Relaxed surfaces of Hf2AlC (P63/mmc)

Miller indices refer to the conventional cell with roughly a = 3.2 Å, c = 14.3 Å. A slab's termination, or an adsorbate's site, needn't be the most stable one. Unless it was free, the lattice is the bulk crystal's, which may come from another functional.

A (0001) slab (2 Al, 2 C and 4 Hf atoms), relaxed in PBEsol with the first 3 atoms held:
8
Lattice="3.2436 0 0 -1.6218 2.809 0 0 0 26.9608" pbc="T T F"
C 0 0 11.074
Hf 0 1.873 12.313
Al 1.622 0.936 14.648
Al 0 1.873 7.556
Hf 1.622 0.936 9.813
Hf 0 1.873 16.977
C 0 0 18.225
Hf 1.622 0.936 19.466

A (10-10) slab (8 Al, 8 C and 16 Hf atoms), relaxed in PBEsol:
32
Lattice="3.2436 0 0 0 14.2956 0 0 0 27.1724" pbc="T T F"
Al 1.622 3.574 8.146
Hf 0 1.214 8.582
Hf 0 5.934 8.582
C 1.622 7.236 9.331
C 1.622 14.208 9.331
Hf 0 8.414 10.339
Hf 0 13.029 10.339
Al 0 3.574 10.459
Hf 1.622 1.257 11.232
Hf 1.622 5.89 11.232
Al 1.622 10.722 11.383
C 0 7.168 12.179
C 0 14.276 12.179
Al 1.622 3.574 13.133
Hf 1.622 8.379 13.126
Hf 1.622 13.064 13.126
Hf 0 1.231 14.046
Hf 0 5.916 14.046
Al 0 10.722 14.039
C 1.622 0.02 14.994
C 1.622 7.128 14.994
Al 0 3.574 15.79
Hf 0 8.405 15.94
Hf 0 13.038 15.94
Al 1.622 10.722 16.713
Hf 1.622 1.266 16.834
Hf 1.622 5.882 16.834
C 0 0.088 17.842
C 0 7.06 17.842
Hf 1.622 8.362 18.59
Hf 1.622 13.082 18.59
Al 0 10.722 19.027

A (10-11) slab (8 Al, 8 C and 16 Hf atoms), relaxed in PBEsol with the first 13 atoms held:
32
Lattice="3.2436 0 0 1.6218 14.569 0 0 0 26.9533" pbc="T T F"
C 1.622 13.486 11.405
Hf 1.622 4.895 11.625
Hf 3.244 12.089 12.085
Al 1.622 9.618 12.553
C 3.244 5.93 12.783
Al 1.622 2.243 13.013
Hf 1.622 14.341 13.481
Hf 1.622 6.966 13.941
C 3.244 12.944 14.161
Hf 3.244 4.354 14.382
Hf 1.622 11.548 14.841
Al 3.244 9.076 15.31
C 1.622 5.389 15.539
Al 1.622 3.159 8.037
Hf 3.244 0.781 8.085
C 3.244 13.939 8.592
Hf 3.244 5.365 8.961
Hf 1.622 12.602 9.36
C 1.622 6.435 9.968
Al 3.244 10.16 10.043
Al 3.244 2.761 10.363
Hf 1.622 0.329 10.712
Hf 3.244 7.485 11.138
Al 3.244 1.735 15.681
Hf 3.244 13.806 16.214
Hf 3.244 6.459 16.682
C 1.622 12.45 16.986
Hf 1.622 3.84 17.123
Hf 3.244 11.038 17.488
Al 1.622 8.644 17.79
C 3.244 4.823 18.376
Hf 1.622 5.985 19.211

A (20-21) slab (16 Al, 16 C and 32 Hf atoms), relaxed in PBEsol with the first 28 atoms held:
64
Lattice="3.2436 0 0 1.6218 28.7288 0 0 0 28.0506" pbc="T T F"
Hf 1.622 19.65 11.693
Al 1.622 2.916 11.931
C 3.244 13.678 12.047
Al 1.622 24.44 12.164
Hf 1.622 7.706 12.402
Hf 3.244 0.501 12.635
C 3.244 20.791 12.746
Hf 1.622 12.353 12.858
Hf 3.244 5.148 13.091
Al 1.622 17.143 13.329
C 3.244 27.905 13.445
Al 3.244 9.938 13.562
Hf 1.622 21.933 13.799
Hf 3.244 14.728 14.032
C 1.622 6.29 14.144
Hf 1.622 26.58 14.256
Hf 3.244 19.375 14.489
Al 3.244 2.641 14.727
C 1.622 13.403 14.843
Al 3.244 24.165 14.96
Hf 3.244 7.431 15.197
Hf 1.622 0.226 15.43
C 1.622 20.517 15.542
Hf 3.244 12.078 15.654
Hf 1.622 4.873 15.887
Al 3.244 16.868 16.124
C 1.622 27.63 16.241
Al 1.622 9.663 16.357
Hf 3.244 5.628 7.76
Al 1.622 17.627 8.348
C 1.622 6.866 8.477
Hf 3.244 15.241 8.58
Hf 3.244 19.925 9.038
C 1.622 13.877 9.204
Al 3.244 3.121 9.426
Hf 3.244 7.964 9.63
Hf 1.622 0.767 9.948
C 1.622 21.141 9.91
Hf 3.244 12.61 10.095
Hf 1.622 5.401 10.32
C 1.622 28.141 10.582
Al 3.244 17.414 10.67
Al 1.622 10.185 10.874
Hf 3.244 22.218 11.026
Hf 1.622 15.029 11.229
C 3.244 6.584 11.367
Hf 3.244 26.859 11.476
Hf 3.244 21.687 16.607
Hf 1.622 14.47 16.804
C 3.244 6.033 16.974
Hf 3.244 26.284 17.062
Al 1.622 2.336 17.282
Hf 1.622 19.102 17.264
Al 1.622 23.905 17.638
C 3.244 13.195 17.694
Hf 1.622 7.172 17.897
Hf 1.622 28.694 18.198
Hf 1.622 11.848 18.338
C 3.244 20.177 18.379
Al 3.244 9.461 18.697
C 3.244 27.429 19.084
Hf 1.622 21.389 19.258
Hf 1.622 26.069 19.718
Al 3.244 23.684 19.962
